Relaxed crystal structures

ZrPI (Pmmn), relaxed in r2SCAN+D4:
{"group": "Pmmn", "origin": 1, "cell": {"a": 5.171, "b": 3.92, "c": 8.937}, "sites": [["Zr", "2b", 0, 0.5, 0.1002], ["P", "2a", 0, 0, 0.9099], ["I", "2a", 0, 0, 0.3495]]}

Zr2COI2 (P2/c), relaxed in r2SCAN+D4:
{"group": "P2/c", "cell": {"a": 5.649, "b": 9.609, "c": 5.587, "beta": 95.88}, "sites": [["Zr", "4g", 0.2376, 0.092, -0.0003], ["C", "2e", 0, 0.0291, 0.25], ["O", "2f", 0.5, 0.9787, 0.25], ["I", "2e", 0, 0.6704, 0.25], ["I", "2f", 0.5, 0.3307, 0.25]]}

ZrNI (R-3m), relaxed in r2SCAN+D4:
{"group": "R-3m", "cell": {"a": 3.728, "c": 31.9}, "sites": [["Zr", "6c", 0, 0, 0.1269], ["N", "6c", 0, 0, 0.1938], ["I", "6c", 0, 0, 0.3911]]}

Zr2PNI2 (P21/m), relaxed in r2SCAN+D4:
{"group": "P2_1/m", "cell": {"a": 9.3, "b": 3.799, "c": 9.527, "beta": 87.54}, "sites": [["Zr", "2e", 0.8984, 0.25, 0.1015], ["Zr", "2e", 0.3346, 0.25, 0.0747], ["N", "2e", 0.1152, 0.25, 0.0171], ["P", "2e", 0.6211, 0.25, 0.1014], ["I", "2e", 0.8985, 0.75, 0.3393], ["I", "2e", 0.327, 0.75, 0.3145]]}

Zr2N2IBr (Pmm2), relaxed in r2SCAN+D4:
{"group": "Pmm2", "cell": {"a": 4.103, "b": 3.683, "c": 9.225}, "sites": [["Zr", "1b", 0, 0.5, 0.0944], ["Zr", "1c", 0.5, 0, 0.9059], ["N", "1a", 0, 0, 0.9726], ["N", "1d", 0.5, 0.5, 0.0275], ["I", "1a", 0, 0, 0.3448], ["Br", "1d", 0.5, 0.5, 0.6801]]}

ZrNI (Pmmn), relaxed in vdW-DF-cx:
{"group": "Pmmn", "origin": 1, "cell": {"a": 4.104, "b": 3.73, "c": 9.394}, "sites": [["Zr", "2b", 0, 0.5, 0.0904], ["N", "2a", 0, 0, 0.974], ["I", "2a", 0, 0, 0.3345]]}
